Relaxed structures: Lu6RuO12

One point defect at a time was put into Lu6RuO12: Li interstitial; F interstitial. The perfect cell has 38 atoms. Its lattice was held, and the atoms relaxed.

Lu6RuO12 (R-3), spin-polarized, relaxed in r2SCAN:
{"group": "R-3", "cell": {"a": 9.556, "c": 9.09}, "sites": [["Lu", "18f", 0.0435, 0.7869, 0.6452], ["O", "18f", 0.0325, 0.8108, 0.3992], ["O", "18f", 0.0391, 0.8497, 0.8875], ["Ru", "3a", 0, 0, 0]]}

Lu6RuO12 (R-3), spin-polarized, relaxed in PBEsol:
{"group": "R-3", "cell": {"a": 9.52, "c": 9.059}, "sites": [["Lu", "18f", 0.0423, 0.7863, 0.6437], ["O", "18f", 0.0323, 0.8108, 0.3991], ["O", "18f", 0.0384, 0.8501, 0.8867], ["Ru", "3a", 0, 0, 0]]}

A neutral Li interstitial in Lu6RuO12 (R-3), 38-atom cell, spin-polarized, relaxed in r2SCAN:
{"group": "R3", "cell": {"a": 9.556, "c": 18.18}, "sites": [["Li", "3a", 0, 0, 0.1309], ["Lu", "9b", 0.0428, 0.7888, 0.6803], ["Lu", "9b", 0.051, 0.773, 0.1792], ["Lu", "9b", 0.1123, 0.4099, 0.489], ["Lu", "9b", 0.124, 0.4156, 0.9881], ["O", "9b", 0.0269, 0.8103, 0.8022], ["O", "9b", 0.0273, 0.847, 0.0583], ["O", "9b", 0.0333, 0.8068, 0.3], ["O", "9b", 0.0523, 0.8592, 0.5587], ["O", "9b", 0.1403, 0.4417, 0.3674], ["O", "9b", 0.158, 0.4605, 0.8616], ["O", "9b", 0.1737, 0.4821, 0.6085], ["O", "9b", 0.1877, 0.4719, 0.1111], ["Ru", "3a", 0, 0, 0.5012], ["Ru", "3a", 0, 0, 0.9953]]}

A neutral Li interstitial in Lu6RuO12 (R-3), 38-atom cell, spin-polarized, relaxed in PBEsol:
{"group": "R3", "cell": {"a": 9.52, "c": 18.118}, "sites": [["Li", "3a", 0, 0, 0.1314], ["Lu", "9b", 0.0423, 0.7884, 0.6808], ["Lu", "9b", 0.0511, 0.7724, 0.1794], ["Lu", "9b", 0.1117, 0.4097, 0.4887], ["Lu", "9b", 0.1238, 0.4155, 0.9875], ["O", "9b", 0.0269, 0.8106, 0.8023], ["O", "9b", 0.0272, 0.8466, 0.0584], ["O", "9b", 0.0337, 0.807, 0.2998], ["O", "9b", 0.0528, 0.86, 0.5589], ["O", "9b", 0.1403, 0.4414, 0.3675], ["O", "9b", 0.1585, 0.4608, 0.8616], ["O", "9b", 0.1737, 0.4826, 0.6083], ["O", "9b", 0.188, 0.4721, 0.111], ["Ru", "3a", 0, 0, 0.5013], ["Ru", "3a", 0, 0, 0.9956]]}

A neutral F interstitial in Lu6RuO12 (R-3), 38-atom cell, spin-polarized, relaxed in r2SCAN (doubtful: a reported test of magnetic order or of stability may not show what is said of it):
39
Lattice="4.7779 -2.7585 6.06 -4.7779 -2.7585 6.06 0 -5.5171 -6.06" pbc="T T T"
O -1.981 -5.876 -2.36
O 0.674 -3.737 -2.409
O 1.181 -7.118 -2.336
O -0.723 -7.401 -0.525
O 2.016 -5.245 -0.52
O -1.286 -4.047 -0.537
Lu 0.678 -3.498 -0.167
Lu 1.446 -7.299 -0.081
Lu -2.236 -5.991 -0.113
Ru 0.008 -0.155 0.097
O -3.145 -8.054 1.093
O 3.686 -7.152 1.124
O -0.569 -1.727 1.077
O 1.166 -6.796 2.088
O -1.61 -5.983 2.083
O 0.512 -4 2.095
F 3.967 -4.638 2.453
Lu 0.787 -8.992 2.903
Lu -3.18 -4.631 2.96
Ru 0.017 -5.593 3.085
Lu 2.428 -3.17 3.102
Lu -2.549 -7.975 3.274
Lu 3.266 -6.649 3.287
Lu -0.837 -2.191 3.281
O -0.476 -7.247 4.051
O 1.65 -5.226 4.128
O -1.156 -4.331 4.084
O 0.564 -9.581 5.106
O -3.703 -4.154 5.109
O 3.12 -3.159 5.144
Lu -0.645 -8.023 6.12
O -0.971 -5.867 6.291
Lu -1.391 -3.736 6.323
Lu 2.16 -5.255 6.359
O 1.218 -7.265 6.826
O 0.776 -3.68 6.763
O -2.198 -5.784 6.928
O 1.921 -5.34 8.574
O -1.233 -4.07 8.587

A neutral F interstitial in Lu6RuO12 (R-3), 38-atom cell, spin-polarized, relaxed in PBEsol (doubtful: a reported test of magnetic order or of stability may not show what is said of it):
39
Lattice="4.7602 -2.7483 6.0395 -4.7602 -2.7483 6.0395 0 -5.4966 -6.0395" pbc="T T T"
O -1.959 -5.858 -2.356
O 0.671 -3.727 -2.407
O 1.17 -7.082 -2.338
O -0.716 -7.396 -0.53
O 2.011 -5.226 -0.535
O -1.29 -4.035 -0.543
Lu 0.689 -3.48 -0.19
Lu 1.436 -7.271 -0.097
Lu -2.22 -5.974 -0.126
Ru 0.002 -0.148 0.093
O -3.15 -8.055 1.093
O 3.695 -7.122 1.126
O -0.587 -1.709 1.068
O 1.178 -6.755 2.073
O -1.6 -5.988 2.072
O 0.48 -3.984 2.086
F 3.958 -4.624 2.461
Lu 0.796 -8.948 2.891
Lu -3.163 -4.626 2.939
Ru 0.015 -5.572 3.076
Lu 2.415 -3.146 3.066
Lu -2.527 -7.946 3.265
Lu 3.251 -6.615 3.284
Lu -0.838 -2.197 3.275
O -0.449 -7.218 4.035
O 1.639 -5.191 4.119
O -1.164 -4.33 4.069
O 0.573 -9.543 5.093
O -3.735 -4.123 5.062
O 3.122 -3.103 5.116
Lu -0.646 -7.963 6.104
O -0.959 -5.847 6.319
Lu -1.364 -3.76 6.326
Lu 2.136 -5.265 6.351
O 0.793 -3.658 6.748
O 1.232 -7.256 6.814
O -2.247 -5.755 6.93
O 1.908 -5.322 8.552
O -1.217 -4.038 8.572
